Relaxed structures from a DFT study of Mg on Cu's site at the 1/2⟨110⟩ edge dislocation in Cu (Fm-3m)

They can include metastable forms and reference structures, such as a clean host or a free molecule. Learned potentials proposed many of the starting structures, and made any amorphous part.

The defect in the dipole's cell (Cu743Mg), relaxed in PBEsol with the first 500 atoms held:
744
Lattice="39.2928 0 0 0.0652 24.6673 2.1821 0 0 8.7284" pbc="T T T"
Cu 5.089 1.185 0.643
Cu 7.713 1.241 0.63
Cu 12.999 1.242 0.629
Cu 15.63 1.194 0.639
Cu 10.354 1.254 0.627
Cu 18.799 7.198 0.646
Cu 26.096 0.787 0.714
Cu 28.706 0.751 0.716
Cu 31.32 0.75 0.717
Cu 33.928 0.782 0.716
Cu 23.487 0.863 0.704
Cu 36.534 0.855 0.705
Cu 20.872 0.974 0.684
Cu 39.145 0.963 0.687
Cu 2.47 1.083 0.664
Cu 18.251 1.096 0.66
Cu 4.413 7.314 0.707
Cu 16.393 7.328 0.745
Cu 6.801 7.376 0.841
Cu 14.007 7.36 0.882
Cu 9.194 7.347 0.952
Cu 11.606 7.337 0.968
Cu 11.69 3.262 1.247
Cu 1.09 3.043 1.344
Cu 19.637 3.057 1.338
Cu 3.714 3.163 1.313
Cu 6.355 3.248 1.277
Cu 14.358 3.248 1.267
Cu 17.007 3.177 1.303
Cu 9.016 3.266 1.251
Cu 35.009 8.998 1.342
Cu 27.433 2.8 1.384
Cu 30.016 2.782 1.385
Cu 32.599 2.797 1.386
Cu 35.184 2.846 1.381
Cu 22.25 2.94 1.364
Cu 24.846 2.852 1.379
Cu 37.776 2.931 1.367
Cu 37.483 9.075 1.36
Cu 0.648 9.191 1.385
Cu 3.089 9.328 1.43
Cu 37.361 15.303 1.44
Cu 5.526 9.432 1.498
Cu 15.269 9.433 1.52
Cu 0.508 15.44 1.487
Cu 2.964 15.559 1.514
Cu 5.437 15.64 1.531
Cu 7.921 15.679 1.546
Cu 12.893 15.679 1.548
Cu 10.399 9.442 1.607
Cu 12.832 9.444 1.587
Cu 7.966 9.455 1.571
Cu 10.407 15.689 1.554
Cu 10.356 5.27 1.825
Cu 13.034 5.269 1.841
Cu 4.961 5.233 1.935
Cu 15.742 5.24 1.909
Cu 7.671 5.276 1.856
Cu 21.044 5.02 2.031
Cu 38.989 5.01 2.039
Cu 2.3 5.124 2.001
Cu 18.425 5.138 1.986
Cu 28.745 4.833 2.072
Cu 31.298 4.831 2.073
Cu 23.625 4.925 2.056
Cu 26.189 4.862 2.068
Cu 33.853 4.858 2.071
Cu 36.414 4.918 2.061
Cu 36.209 11.102 2.103
Cu 38.665 11.208 2.132
Cu 1.818 11.341 2.164
Cu 4.266 11.46 2.203
Cu 6.72 11.522 2.248
Cu 36.041 17.319 2.158
Cu 38.456 17.451 2.243
Cu 32.718 23.4 2.246
Cu 35.344 23.451 2.234
Cu 37.963 23.549 2.213
Cu 1.288 23.669 2.191
Cu 19.561 23.681 2.189
Cu 3.9 23.779 2.171
Cu 16.947 23.789 2.17
Cu 6.506 23.856 2.16
Cu 9.114 23.892 2.158
Cu 11.727 23.894 2.159
Cu 14.338 23.862 2.16
Cu 9.175 11.532 2.286
Cu 11.625 11.528 2.291
Cu 14.078 11.518 2.26
Cu 1.626 17.575 2.27
Cu 4.123 17.67 2.273
Cu 6.636 17.729 2.274
Cu 14.188 17.732 2.275
Cu 9.154 17.755 2.276
Cu 11.671 17.755 2.277
Cu 3.779 1.138 2.835
Cu 6.399 1.22 2.817
Cu 14.316 1.224 2.814
Cu 16.941 1.15 2.831
Cu 9.031 1.251 2.81
Cu 11.678 1.251 2.809
Cu 32.547 6.896 2.782
Cu 35.064 6.934 2.784
Cu 37.572 7.008 2.784
Cu 0.765 7.115 2.794
Cu 3.209 7.248 2.841
Cu 30.013 0.746 2.898
Cu 24.791 0.82 2.893
Cu 27.4 0.765 2.898
Cu 32.625 0.761 2.899
Cu 35.231 0.814 2.894
Cu 22.18 0.915 2.877
Cu 37.838 0.906 2.879
Cu 1.16 1.023 2.858
Cu 19.562 1.036 2.854
Cu 17.591 7.269 2.869
Cu 37.408 13.226 2.871
Cu 0.561 13.357 2.907
Cu 3.01 13.484 2.937
Cu 5.608 7.36 2.953
Cu 15.2 7.36 2.996
Cu 5.47 13.57 2.965
Cu 7.936 13.607 2.993
Cu 10.403 13.612 3.007
Cu 12.869 13.604 2.997
Cu 0.148 19.567 3.039
Cu 2.738 19.674 3.008
Cu 5.306 19.753 2.991
Cu 7.864 19.8 2.985
Cu 10.417 19.815 2.985
Cu 12.971 19.803 2.987
Cu 15.529 19.76 2.993
Cu 12.81 7.347 3.118
Cu 7.995 7.365 3.088
Cu 36.807 19.45 3.092
Cu 10.399 7.336 3.155
Cu 7.683 3.263 3.444
Cu 10.353 3.264 3.428
Cu 13.026 3.259 3.437
Cu 20.946 2.996 3.534
Cu 39.077 2.984 3.539
Cu 2.4 3.104 3.512
Cu 18.324 3.12 3.504
Cu 5.032 3.214 3.477
Cu 15.685 3.222 3.467
Cu 33.767 8.975 3.517
Cu 36.248 9.031 3.533
Cu 26.14 2.821 3.565
Cu 28.725 2.787 3.567
Cu 31.308 2.786 3.568
Cu 33.891 2.817 3.567
Cu 23.549 2.892 3.555
Cu 36.479 2.884 3.558
Cu 38.715 9.129 3.553
Cu 1.87 9.259 3.587
Cu 4.307 9.389 3.643
Cu 36.143 15.245 3.589
Cu 38.58 15.371 3.648
Cu 14.05 9.445 3.74
Cu 16.489 9.4 3.664
Cu 6.747 9.452 3.719
Cu 1.733 15.503 3.684
Cu 4.199 15.605 3.705
Cu 6.678 15.664 3.721
Cu 9.164 15.687 3.733
Cu 11.65 15.686 3.735
Cu 14.135 15.665 3.723
Cu 38.032 21.527 3.731
Cu 1.356 21.648 3.703
Cu 3.956 21.751 3.683
Cu 6.545 21.821 3.673
Cu 14.296 21.827 3.674
Cu 16.885 21.76 3.683
Cu 9.128 21.856 3.671
Cu 11.711 21.858 3.672
Cu 9.183 9.448 3.778
Cu 11.615 9.441 3.786
Cu 35.399 21.422 3.766
Cu 9.018 5.274 4.016
Cu 11.693 5.269 4.009
Cu 17.093 5.196 4.133
Cu 6.315 5.265 4.074
Cu 14.385 5.262 4.051
Cu 24.909 4.889 4.246
Cu 35.132 4.884 4.25
Cu 22.338 4.968 4.228
Cu 37.699 4.961 4.234
Cu 0.993 5.065 4.204
Cu 19.741 5.077 4.194
Cu 3.622 5.183 4.154
Cu 27.468 4.844 4.253
Cu 30.021 4.828 4.255
Cu 32.575 4.841 4.255
Cu 34.978 11.068 4.271
Cu 37.438 11.149 4.3
Cu 0.595 11.273 4.329
Cu 5.203 23.822 4.347
Cu 15.642 23.831 4.346
Cu 7.809 23.879 4.34
Cu 10.42 23.897 4.341
Cu 13.033 23.882 4.341
Cu 3.041 11.406 4.365
Cu 5.492 11.499 4.407
Cu 15.305 11.501 4.418
Cu 37.243 17.382 4.391
Cu 0.389 17.517 4.444
Cu 31.399 23.391 4.43
Cu 34.033 23.419 4.424
Cu 36.653 23.495 4.406
Cu 39.272 23.609 4.384
Cu 2.595 23.727 4.363
Cu 18.253 23.739 4.361
Cu 7.948 11.531 4.452
Cu 10.4 11.53 4.475
Cu 12.851 11.526 4.461
Cu 2.872 17.626 4.455
Cu 5.379 17.704 4.455
Cu 7.895 17.745 4.457
Cu 12.93 17.747 4.459
Cu 10.413 17.758 4.459
Cu 20.872 0.974 5.048
Cu 2.47 1.083 5.029
Cu 18.251 1.096 5.024
Cu 5.089 1.185 5.007
Cu 7.713 1.241 4.994
Cu 12.999 1.242 4.993
Cu 15.63 1.194 5.003
Cu 10.354 1.254 4.991
Cu 31.288 6.888 4.963
Cu 33.806 6.911 4.966
Cu 36.32 6.966 4.966
Cu 38.819 7.058 4.969
Cu 1.993 7.179 4.992
Cu 18.799 7.198 5.011
Cu 36.183 13.174 5.033
Cu 26.096 0.787 5.079
Cu 28.706 0.751 5.08
Cu 31.32 0.75 5.081
Cu 33.928 0.782 5.08
Cu 23.487 0.863 5.068
Cu 36.534 0.855 5.07
Cu 39.145 0.963 5.051
Cu 4.413 7.314 5.071
Cu 16.393 7.328 5.109
Cu 38.631 13.289 5.072
Cu 1.784 13.423 5.105
Cu 4.239 13.533 5.133
Cu 6.801 7.376 5.206
Cu 14.007 7.36 5.246
Cu 6.703 13.594 5.162
Cu 9.17 13.612 5.185
Cu 11.636 13.61 5.187
Cu 14.101 13.593 5.167
Cu 38.132 19.508 5.243
Cu 1.447 19.623 5.204
Cu 4.023 19.717 5.18
Cu 6.586 19.781 5.169
Cu 9.141 19.811 5.166
Cu 11.694 19.812 5.167
Cu 14.249 19.785 5.171
Cu 9.194 7.347 5.316
Cu 11.606 7.337 5.332
Cu 35.464 19.403 5.313
Cu 6.355 3.248 5.641
Cu 14.358 3.248 5.632
Cu 9.016 3.266 5.615
Cu 11.69 3.262 5.612
Cu 27.433 2.8 5.749
Cu 35.184 2.846 5.746
Cu 22.25 2.94 5.728
Cu 24.846 2.852 5.743
Cu 37.776 2.931 5.731
Cu 1.09 3.043 5.708
Cu 19.637 3.057 5.702
Cu 3.714 3.163 5.677
Cu 17.007 3.177 5.668
Cu 35.009 8.998 5.707
Cu 37.483 9.075 5.724
Cu 30.016 2.782 5.75
Cu 32.599 2.797 5.75
Cu 0.648 9.191 5.75
Cu 3.089 9.328 5.794
Cu 37.361 15.303 5.804
Cu 5.526 9.432 5.862
Cu 15.269 9.433 5.884
Cu 7.966 9.455 5.936
Cu 0.508 15.44 5.851
Cu 2.964 15.559 5.878
Cu 5.437 15.64 5.896
Cu 7.921 15.679 5.91
Cu 10.407 15.689 5.918
Cu 12.893 15.679 5.912
Cu 36.717 21.469 5.93
Cu 39.343 21.589 5.898
Cu 2.658 21.703 5.874
Cu 5.251 21.791 5.859
Cu 7.837 21.843 5.854
Cu 13.003 21.847 5.855
Cu 15.589 21.798 5.86
Cu 10.42 21.861 5.854
Cu 10.399 9.442 5.971
Cu 12.832 9.444 5.951
Cu 34.075 21.391 5.966
Cu 7.671 5.276 6.22
Cu 10.356 5.27 6.189
Cu 13.034 5.268 6.205
Cu 18.425 5.138 6.35
Cu 4.961 5.233 6.299
Cu 15.742 5.24 6.273
Cu 28.745 4.833 6.436
Cu 31.298 4.831 6.437
Cu 23.625 4.925 6.421
Cu 26.189 4.862 6.432
Cu 33.853 4.858 6.435
Cu 36.414 4.918 6.425
Cu 21.044 5.02 6.395
Cu 38.989 5.01 6.403
Cu 2.3 5.124 6.365
Cu 36.209 11.102 6.468
Cu 38.665 11.208 6.496
Cu 1.818 11.341 6.528
Cu 36.041 17.319 6.522
Cu 3.9 23.779 6.536
Cu 16.947 23.789 6.534
Cu 6.506 23.856 6.524
Cu 9.114 23.892 6.523
Cu 11.727 23.894 6.523
Cu 14.338 23.862 6.525
Cu 4.266 11.46 6.567
Cu 6.72 11.522 6.612
Cu 9.175 11.532 6.65
Cu 14.078 11.518 6.624
Cu 38.456 17.451 6.607
Cu 1.626 17.575 6.634
Cu 4.123 17.67 6.637
Cu 6.636 17.729 6.638
Cu 14.188 17.732 6.639
Cu 9.154 17.755 6.641
Cu 11.671 17.755 6.642
Cu 32.718 23.4 6.61
Cu 35.344 23.451 6.598
Cu 37.963 23.549 6.577
Cu 1.288 23.669 6.555
Cu 19.561 23.681 6.553
Cu 11.625 11.528 6.655
Cu 32.547 6.896 7.146
Cu 35.064 6.934 7.148
Cu 37.572 7.008 7.148
Cu 22.18 0.915 7.241
Cu 37.838 0.906 7.243
Cu 1.16 1.023 7.222
Cu 19.562 1.036 7.218
Cu 3.779 1.138 7.199
Cu 6.399 1.22 7.181
Cu 14.316 1.224 7.178
Cu 16.941 1.15 7.195
Cu 9.031 1.251 7.173
Cu 11.678 1.251 7.173
Cu 0.765 7.115 7.157
Cu 3.209 7.248 7.204
Cu 17.591 7.269 7.233
Cu 37.408 13.226 7.235
Cu 30.013 0.746 7.262
Cu 24.791 0.82 7.256
Cu 27.4 0.765 7.262
Cu 32.625 0.761 7.263
Cu 35.231 0.814 7.258
Cu 5.608 7.36 7.316
Cu 0.561 13.357 7.271
Cu 3.01 13.484 7.302
Cu 5.47 13.57 7.33
Cu 7.864 19.8 7.349
Cu 10.417 19.815 7.349
Cu 15.2 7.36 7.36
Cu 7.936 13.607 7.357
Cu 10.403 13.612 7.371
Cu 12.869 13.604 7.362
Cu 0.148 19.567 7.403
Cu 2.738 19.674 7.372
Cu 5.306 19.753 7.355
Cu 12.971 19.803 7.351
Cu 15.529 19.76 7.357
Cu 10.399 7.336 7.519
Cu 12.809 7.347 7.482
Cu 7.995 7.365 7.452
Cu 36.807 19.45 7.456
Cu 5.032 3.214 7.841
Cu 15.685 3.222 7.83
Cu 7.683 3.263 7.808
Cu 10.353 3.264 7.792
Cu 13.026 3.259 7.801
Cu 26.14 2.821 7.929
Cu 28.725 2.787 7.931
Cu 31.308 2.786 7.932
Cu 33.891 2.817 7.931
Cu 23.549 2.892 7.919
Cu 36.479 2.884 7.921
Cu 20.946 2.996 7.898
Cu 39.077 2.984 7.902
Cu 2.4 3.104 7.875
Cu 18.324 3.12 7.868
Cu 33.767 8.975 7.881
Cu 36.248 9.031 7.896
Cu 38.715 9.129 7.917
Cu 1.87 9.259 7.951
Cu 4.307 9.389 8.007
Cu 16.489 9.4 8.028
Cu 36.143 15.245 7.954
Cu 38.58 15.371 8.013
Cu 1.733 15.503 8.049
Cu 3.956 21.751 8.048
Cu 6.545 21.821 8.037
Cu 14.296 21.827 8.038
Cu 16.885 21.76 8.048
Cu 9.128 21.856 8.036
Cu 11.711 21.858 8.036
Cu 9.183 9.448 8.142
Cu 14.05 9.445 8.104
Cu 6.747 9.452 8.083
Cu 4.199 15.605 8.07
Cu 6.678 15.664 8.086
Cu 9.164 15.687 8.098
Cu 11.65 15.686 8.099
Cu 14.135 15.665 8.088
Cu 35.399 21.422 8.13
Cu 38.032 21.527 8.095
Cu 1.356 21.648 8.067
Cu 11.615 9.441 8.15
Cu 6.315 5.265 8.438
Cu 9.018 5.274 8.38
Cu 11.693 5.269 8.373
Cu 14.385 5.262 8.414
Cu 3.622 5.183 8.518
Cu 17.093 5.196 8.497
Cu 27.468 4.844 8.616
Cu 30.021 4.828 8.618
Cu 32.575 4.841 8.619
Cu 24.909 4.889 8.609
Cu 35.132 4.884 8.613
Cu 22.338 4.968 8.592
Cu 37.699 4.961 8.597
Cu 0.993 5.065 8.568
Cu 19.741 5.077 8.558
Cu 34.978 11.068 8.635
Cu 37.438 11.149 8.663
Cu 0.595 11.273 8.693
Cu 3.041 11.406 8.729
Cu 39.272 23.609 8.749
Cu 2.595 23.727 8.727
Cu 18.253 23.739 8.725
Cu 5.203 23.822 8.711
Cu 15.642 23.831 8.711
Cu 7.809 23.879 8.705
Cu 10.42 23.897 8.706
Cu 13.033 23.882 8.706
Cu 5.492 11.499 8.771
Cu 7.948 11.531 8.816
Cu 10.4 11.53 8.839
Cu 12.851 11.526 8.825
Cu 15.305 11.501 8.782
Cu 37.243 17.382 8.756
Cu 0.389 17.517 8.809
Cu 2.872 17.626 8.82
Cu 5.379 17.704 8.82
Cu 7.895 17.745 8.822
Cu 12.93 17.747 8.823
Cu 10.413 17.758 8.824
Cu 31.399 23.391 8.795
Cu 34.033 23.419 8.789
Cu 36.653 23.495 8.771
Cu 31.288 6.888 9.327
Cu 33.806 6.911 9.329
Cu 36.32 6.966 9.33
Cu 38.819 7.058 9.332
Cu 1.993 7.179 9.356
Cu 36.183 13.174 9.398
Cu 38.631 13.289 9.437
Cu 1.784 13.423 9.47
Cu 4.239 13.533 9.498
Cu 6.703 13.594 9.527
Cu 9.17 13.612 9.549
Cu 14.101 13.593 9.532
Cu 4.023 19.717 9.545
Cu 6.586 19.781 9.534
Cu 9.141 19.811 9.531
Cu 11.694 19.812 9.532
Cu 14.249 19.785 9.536
Cu 11.636 13.61 9.552
Cu 38.132 19.508 9.608
Cu 1.447 19.623 9.568
Cu 35.464 19.403 9.677
Cu 2.658 21.703 10.239
Cu 5.251 21.791 10.224
Cu 7.837 21.843 10.218
Cu 13.003 21.847 10.22
Cu 15.589 21.798 10.224
Cu 10.42 21.861 10.219
Cu 34.075 21.391 10.331
Cu 36.717 21.469 10.295
Cu 39.343 21.589 10.263
Cu 25.07 8.994 1.349
Cu 27.554 8.96 1.331
Cu 30.038 8.955 1.322
Cu 32.524 8.962 1.328
Cu 22.598 9.077 1.368
Cu 20.146 9.206 1.397
Cu 17.708 9.345 1.447
Mg 25.174 15.223 1.361
Cu 34.928 15.207 1.37
Cu 22.681 15.314 1.437
Cu 20.266 15.45 1.481
Cu 15.369 15.644 1.532
Cu 17.83 15.568 1.51
Cu 28.856 17.309 1.91
Cu 31.264 17.302 1.918
Cu 26.461 17.335 2.002
Cu 33.657 17.27 2.022
Cu 26.346 11.039 2.081
Cu 28.81 11.036 2.054
Cu 31.277 11.031 2.054
Cu 33.745 11.046 2.075
Cu 23.881 11.094 2.111
Cu 21.429 11.22 2.137
Cu 24.034 17.384 2.143
Cu 18.982 11.355 2.17
Cu 16.532 11.468 2.211
Cu 21.63 17.46 2.233
Cu 27.436 23.409 2.246
Cu 30.079 23.392 2.25
Cu 24.803 23.462 2.234
Cu 22.18 23.561 2.213
Cu 19.182 17.587 2.267
Cu 16.694 17.679 2.274
Cu 24.998 6.936 2.786
Cu 27.513 6.897 2.783
Cu 30.03 6.886 2.78
Cu 22.494 7.014 2.789
Cu 20.02 7.13 2.805
Cu 27.591 13.126 2.779
Cu 30.049 13.115 2.764
Cu 32.502 13.112 2.784
Cu 34.957 13.138 2.828
Cu 25.141 13.105 2.857
Cu 22.695 13.24 2.866
Cu 20.242 13.368 2.903
Cu 17.791 13.493 2.936
Cu 15.332 13.572 2.969
Cu 20.694 19.581 3.047
Cu 18.099 19.686 3.012
Cu 23.33 19.491 3.116
Cu 26.039 19.407 3.188
Cu 28.737 19.378 3.224
Cu 31.412 19.372 3.225
Cu 34.109 19.376 3.173
Cu 23.833 9.033 3.541
Cu 26.311 8.976 3.522
Cu 28.795 8.959 3.507
Cu 31.281 8.956 3.506
Cu 26.42 15.195 3.55
Cu 28.848 15.206 3.456
Cu 31.275 15.198 3.46
Cu 33.707 15.19 3.514
Cu 21.371 9.142 3.562
Cu 18.926 9.277 3.601
Cu 23.933 15.257 3.614
Cu 21.501 15.383 3.64
Cu 19.063 15.514 3.681
Cu 16.607 15.612 3.704
Cu 22.101 21.547 3.739
Cu 19.487 21.66 3.704
Cu 24.747 21.442 3.772
Cu 27.409 21.394 3.8
Cu 30.078 21.382 3.812
Cu 32.747 21.38 3.799
Cu 27.647 17.297 4.126
Cu 30.057 17.311 4.084
Cu 32.462 17.284 4.142
Cu 27.577 11.042 4.246
Cu 30.044 11.032 4.232
Cu 32.511 11.035 4.244
Cu 25.25 17.287 4.233
Cu 25.113 11.057 4.29
Cu 22.655 11.16 4.305
Cu 20.204 11.286 4.333
Cu 34.848 17.278 4.275
Cu 17.757 11.418 4.371
Cu 22.847 17.398 4.37
Cu 20.417 17.529 4.44
Cu 26.118 23.43 4.422
Cu 28.756 23.397 4.43
Cu 23.491 23.507 4.407
Cu 20.868 23.623 4.385
Cu 17.943 17.638 4.455
Cu 15.442 17.71 4.457
Cu 28.825 13.117 4.949
Cu 31.276 13.112 4.95
Cu 26.255 6.913 4.966
Cu 28.771 6.889 4.962
Cu 23.744 6.971 4.969
Cu 21.252 7.068 4.974
Cu 26.371 13.122 5.001
Cu 33.729 13.119 4.986
Cu 23.913 13.18 5.044
Cu 21.462 13.297 5.067
Cu 19.016 13.434 5.101
Cu 16.562 13.539 5.134
Cu 19.39 19.637 5.21
Cu 16.811 19.728 5.183
Cu 24.691 19.412 5.324
Cu 22.005 19.52 5.258
Cu 27.402 19.382 5.388
Cu 30.075 19.375 5.413
Cu 32.755 19.368 5.389
Cu 30.059 15.203 5.633
Cu 25.071 8.997 5.717
Cu 27.553 8.966 5.694
Cu 30.039 8.954 5.685
Cu 32.525 8.961 5.692
Cu 22.599 9.084 5.732
Cu 25.178 15.216 5.724
Cu 27.637 15.2 5.664
Cu 32.489 15.19 5.662
Cu 34.925 15.206 5.734
Cu 20.145 9.205 5.76
Cu 17.707 9.344 5.811
Cu 22.716 15.31 5.789
Cu 20.288 15.449 5.844
Cu 15.372 15.644 5.896
Cu 17.839 15.568 5.874
Cu 23.427 21.476 5.933
Cu 20.794 21.599 5.903
Cu 18.184 21.715 5.875
Cu 26.076 21.407 5.963
Cu 28.743 21.386 5.99
Cu 31.413 21.379 5.99
Cu 28.846 17.307 6.275
Cu 31.259 17.3 6.282
Cu 28.814 11.033 6.417
Cu 31.28 11.03 6.416
Cu 33.746 11.046 6.439
Cu 26.346 11.051 6.448
Cu 26.443 17.294 6.351
Cu 33.655 17.269 6.385
Cu 23.882 11.109 6.477
Cu 21.425 11.215 6.499
Cu 18.979 11.354 6.532
Cu 24.05 17.323 6.481
Cu 16.531 11.467 6.575
Cu 21.644 17.456 6.597
Cu 19.188 17.587 6.632
Cu 16.696 17.678 6.638
Cu 27.434 23.408 6.609
Cu 30.078 23.392 6.613
Cu 24.803 23.459 6.597
Cu 22.182 23.558 6.578
Cu 27.513 6.896 7.146
Cu 30.031 6.883 7.144
Cu 27.606 13.114 7.148
Cu 30.055 13.112 7.126
Cu 32.504 13.111 7.147
Cu 24.998 6.935 7.15
Cu 22.494 7.013 7.152
Cu 20.018 7.127 7.168
Cu 34.958 13.138 7.192
Cu 22.679 13.227 7.232
Cu 25.142 13.151 7.206
Cu 20.235 13.364 7.266
Cu 17.789 13.492 7.299
Cu 15.332 13.571 7.333
Cu 20.695 19.576 7.411
Cu 18.099 19.685 7.377
Cu 26.061 19.41 7.534
Cu 34.109 19.375 7.537
Cu 23.348 19.452 7.469
Cu 28.741 19.377 7.589
Cu 31.411 19.371 7.59
Cu 26.419 15.207 7.836
Cu 28.85 15.2 7.823
Cu 31.276 15.197 7.821
Cu 23.832 9.031 7.903
Cu 26.312 8.973 7.885
Cu 28.799 8.951 7.868
Cu 31.282 8.955 7.869
Cu 21.366 9.132 7.924
Cu 33.707 15.19 7.877
Cu 23.934 15.253 7.901
Cu 18.925 9.276 7.965
Cu 21.503 15.373 8.004
Cu 19.064 15.512 8.041
Cu 16.607 15.611 8.067
Cu 24.749 21.436 8.132
Cu 22.112 21.532 8.097
Cu 19.488 21.658 8.069
Cu 27.412 21.399 8.163
Cu 30.078 21.382 8.175
Cu 32.747 21.38 8.162
Cu 30.052 17.309 8.447
Cu 27.637 17.294 8.492
Cu 32.461 17.283 8.506
Cu 27.589 11.02 8.606
Cu 30.049 11.028 8.595
Cu 32.513 11.034 8.608
Cu 25.113 11.058 8.64
Cu 25.247 17.342 8.58
Cu 34.847 17.278 8.638
Cu 22.643 11.136 8.664
Cu 20.2 11.283 8.697
Cu 17.756 11.418 8.735
Cu 22.858 17.371 8.739
Cu 20.871 23.618 8.747
Cu 20.423 17.523 8.801
Cu 17.945 17.637 8.818
Cu 15.443 17.71 8.821
Cu 26.117 23.43 8.787
Cu 28.756 23.398 8.795
Cu 23.491 23.505 8.77
Cu 26.255 6.911 9.33
Cu 28.772 6.887 9.327
Cu 23.744 6.969 9.332
Cu 21.252 7.066 9.339
Cu 26.391 13.084 9.34
Cu 28.835 13.111 9.313
Cu 31.281 13.11 9.315
Cu 23.893 13.137 9.387
Cu 33.731 13.118 9.35
Cu 21.454 13.293 9.431
Cu 19.012 13.433 9.466
Cu 16.561 13.539 9.498
Cu 16.813 19.727 9.547
Cu 22.017 19.512 9.617
Cu 19.395 19.634 9.572
Cu 24.697 19.436 9.691
Cu 27.404 19.395 9.748
Cu 30.076 19.376 9.777
Cu 32.756 19.368 9.752
Cu 27.667 15.202 10.018
Cu 30.08 15.203 9.997
Cu 32.497 15.19 10.027
Cu 18.186 21.714 10.238
Cu 26.079 21.413 10.334
Cu 23.424 21.485 10.298
Cu 20.798 21.597 10.263
Cu 28.746 21.389 10.356
Cu 31.414 21.379 10.354
